Relaxed structures: In0.6875Al0.3125As/In0.5625Al0.4375As on GaSb(001)

Each layer is strained to the substrate's lattice, and an alloy is one quasirandom cell.

A superlattice of the two layers (Al17As48In31), relaxed in r2SCAN:
96
Lattice="8.6394 0 0 0 8.6394 0 0 0 34.2931" pbc="T T T"
In 4.331 4.337 0.658
In 8.628 4.338 0.653
Al 4.332 8.629 0.687
In 8.628 8.624 0.671
As 2.27 0.004 2.082
As 2.16 4.315 2.133
As 6.37 8.635 2.102
As 6.48 4.323 2.153
In 2.199 2.157 3.638
In 6.442 2.157 3.641
In 2.203 6.482 3.623
In 6.443 6.483 3.624
As 0.001 2.152 5.102
As 8.633 6.49 5.065
As 4.319 2.263 5.222
As 4.333 6.377 5.187
Al 4.336 4.339 6.603
In 8.617 4.34 6.592
In 4.34 8.623 6.593
In 8.615 8.623 6.587
As 2.266 4.424 7.979
As 2.156 8.539 8.042
As 6.479 0 8.131
As 6.367 4.322 8.067
In 2.195 2.169 9.386
Al 6.446 2.162 9.391
Al 2.193 6.478 9.382
Al 6.448 6.479 9.387
As 0 6.464 10.618
As 8.538 2.174 10.704
As 4.322 6.577 10.73
As 4.423 2.065 10.817
In 4.338 4.341 12.183
In 8.621 4.341 12.185
Al 4.338 8.623 12.173
In 8.622 8.618 12.171
As 2.274 0 13.564
As 6.364 8.628 13.598
As 2.162 4.317 13.656
As 6.478 4.327 13.693
In 2.204 2.139 15.136
In 2.207 6.498 15.129
In 6.438 6.499 15.146
In 6.437 2.138 15.15
As 0.005 2.116 16.595
As -0.001 6.519 16.571
As 4.316 2.239 16.731
As 4.327 6.396 16.71
In 8.621 4.329 18.03
Al 4.332 4.33 18.083
In 8.622 8.623 18.141
In 4.335 8.624 18.154
As 2.245 4.409 19.429
As 6.391 4.315 19.5
As 2.155 8.549 19.631
As 6.482 0.003 19.697
In 2.171 2.221 20.931
Al 6.466 2.217 20.895
Al 2.172 6.418 20.877
Al 6.467 6.422 20.873
As 4.323 6.371 22.174
As 8.635 6.359 22.154
As 4.442 2.258 22.308
As 8.517 2.266 22.285
Al 4.356 4.354 23.621
Al 8.602 4.352 23.616
In 4.358 8.596 23.636
In 8.595 8.595 23.635
As 2.16 4.321 24.848
As 6.479 4.439 24.971
As 2.165 0.005 25.075
As 6.468 8.535 25.199
In 2.18 2.236 26.478
In 6.464 2.235 26.484
In 2.18 6.411 26.469
Al 6.466 6.417 26.475
As 8.531 6.434 27.828
As 4.435 6.343 27.903
As 0.003 2.193 27.955
As 4.321 2.285 28.029
In 4.361 8.596 29.329
In 8.595 8.593 29.338
Al 4.357 4.357 29.4
In 8.598 4.358 29.445
As 2.28 4.445 30.77
As 2.162 8.518 30.768
As 6.353 4.326 30.903
As 6.475 8.636 30.904
In 2.2 2.151 32.13
Al 6.44 2.149 32.185
Al 2.2 6.493 32.168
Al 6.442 6.493 32.19
As 0.006 6.478 33.402
As 8.551 2.163 33.47
As 4.317 6.595 33.528
As 4.41 2.05 33.597
